Relaxed structures: F-43m NiMnSb(110) on Fm-3m LaMg3(110)

3 cells of NiMnSb(110) on 2 of LaMg3(110), with [1-1-2] along [001]; the film is strained by +4.0% and +4.0% in the plane and −4.4% along its normal. The learned potential PET-MAD placed the film on the substrate, for up to three pairs of terminations. DFT then relaxed up to 6 Å on each side of the interface, with the rest of the substrate held and the rest of the film rigid, and the same atoms of each slab alone.

The interface (10 La, 30 Mg, 18 Mn, 18 Ni and 18 Sb atoms), relaxed in r2SCAN+rVV10:
94
Lattice="0 7.4696 0 -10.5636 0 0 0 0 38.4" pbc="T T F"
Mg -7.931 1.953 7.692
Mg -2.65 1.953 7.692
Mg -7.93 5.513 7.688
Mg -2.649 5.513 7.688
La -5.291 7.466 7.845
La -0.009 7.466 7.845
Mg -5.287 3.732 8.026
Mg -0.006 3.732 8.026
La -7.925 3.737 10.375
La -2.643 3.737 10.375
Mg -7.925 7.466 10.389
Mg -2.643 7.466 10.389
Mg -5.283 1.846 10.462
Mg -0.001 1.846 10.462
Mg -5.283 5.622 10.462
Mg -0.001 5.622 10.462
La -5.282 0 13.036
La 0 0 13.036
Mg -7.923 1.867 13.036
Mg -2.641 1.867 13.036
Mg -5.282 3.735 13.036
Mg 0 3.735 13.036
Mg -7.923 5.602 13.036
Mg -2.641 5.602 13.036
Mg -0.008 1.842 15.644
La -7.868 3.692 15.595
La -2.665 3.766 15.636
Mg -10.522 5.595 15.655
Mg -7.918 7.469 15.716
Mg -2.624 7.458 15.727
Mg -5.293 5.739 15.812
Mg -5.244 1.724 15.85
Mg -10.515 3.686 18.084
Mg -2.619 2.065 18.336
Mg -5.319 3.788 18.262
Mg -7.868 5.492 18.3
La -0.019 7.414 18.367
Mg -7.963 2.01 18.488
Mg -2.637 5.197 18.617
La -5.239 7.445 18.843
Ni -6.955 4.956 20.65
Ni -3.568 2.423 20.679
Mn -0.862 2.427 20.732
Sb -9.669 4.946 20.677
Sb -2.552 7.446 20.69
Sb -6.159 2.47 20.776
Mn -7.99 7.329 20.762
Mn -4.464 4.804 20.872
Ni 0.001 7.41 20.922
Mn -4.399 1.146 22.733
Ni -10.545 3.689 22.738
Mn -7.913 3.695 22.707
Sb -2.59 3.689 22.697
Sb -6.129 6.224 22.717
Ni -3.516 6.169 22.727
Ni -7.018 1.176 22.761
Sb -9.578 1.3 22.769
Mn -0.93 6.069 22.811
Ni -3.495 2.437 24.728
Ni -7.013 4.93 24.731
Mn -4.389 4.893 24.742
Ni -10.54 7.422 24.724
Sb -2.592 7.464 24.75
Mn -0.882 2.416 24.757
Sb -6.103 2.487 24.752
Sb -9.616 4.97 24.754
Mn -7.915 7.376 24.769
Sb -9.648 1.206 26.764
Ni -7.007 1.206 26.764
Mn -4.367 1.206 26.764
Ni -10.528 3.695 26.764
Mn -7.888 3.695 26.764
Sb -2.606 3.695 26.764
Sb -6.127 6.185 26.764
Ni -3.486 6.185 26.764
Mn -0.845 6.185 26.764
Sb -6.127 2.45 28.748
Ni -3.486 2.45 28.748
Mn -0.845 2.45 28.748
Sb -9.648 4.94 28.748
Ni -7.007 4.94 28.748
Mn -4.367 4.94 28.748
Ni -10.528 7.43 28.748
Mn -7.888 7.43 28.748
Sb -2.606 7.43 28.748
Sb -9.648 1.206 30.731
Ni -7.007 1.206 30.731
Mn -4.367 1.206 30.731
Ni -10.528 3.695 30.731
Mn -7.888 3.695 30.731
Sb -2.606 3.695 30.731
Sb -6.127 6.185 30.731
Ni -3.486 6.185 30.731
Mn -0.845 6.185 30.731

The strained slab of F-43m NiMnSb(110) alone (18 Mn, 18 Ni and 18 Sb atoms), relaxed in r2SCAN+rVV10:
54
Lattice="0 7.4696 0 -10.5636 0 0 0 0 23.04" pbc="T T F"
Sb -6.106 2.477 6.424
Sb -9.628 4.966 6.424
Sb -2.585 7.455 6.423
Mn -0.932 2.318 6.598
Ni -3.538 2.374 6.623
Mn -4.453 4.809 6.598
Ni -7.059 4.864 6.623
Mn -7.974 7.298 6.598
Ni -0.017 7.353 6.623
Mn -4.41 1.127 8.487
Sb -9.62 1.233 8.495
Ni -7.016 1.182 8.476
Mn -7.932 3.617 8.487
Ni -10.537 3.671 8.476
Sb -2.577 3.723 8.495
Mn -0.889 6.107 8.487
Sb -6.098 6.213 8.495
Ni -3.494 6.161 8.476
Ni -3.498 2.42 10.493
Mn -0.875 2.388 10.493
Sb -6.11 2.459 10.497
Sb -9.632 4.949 10.497
Ni -7.019 4.91 10.493
Mn -4.396 4.878 10.493
Ni -10.54 7.4 10.493
Mn -7.918 7.368 10.493
Sb -2.589 7.439 10.497
Sb -9.658 1.177 12.512
Ni -7.017 1.177 12.512
Mn -4.376 1.177 12.512
Ni -10.538 3.667 12.512
Mn -7.897 3.667 12.512
Sb -2.615 3.667 12.512
Sb -6.136 6.157 12.512
Ni -3.496 6.157 12.512
Mn -0.855 6.157 12.512
Sb -6.136 2.422 14.496
Ni -3.496 2.422 14.496
Mn -0.855 2.422 14.496
Sb -9.658 4.912 14.496
Ni -7.017 4.912 14.496
Mn -4.376 4.912 14.496
Ni -10.538 7.402 14.496
Mn -7.897 7.402 14.496
Sb -2.615 7.402 14.496
Sb -9.658 1.177 16.479
Ni -7.017 1.177 16.479
Mn -4.376 1.177 16.479
Ni -10.538 3.667 16.479
Mn -7.897 3.667 16.479
Sb -2.615 3.667 16.479
Sb -6.136 6.157 16.479
Ni -3.496 6.157 16.479
Mn -0.855 6.157 16.479
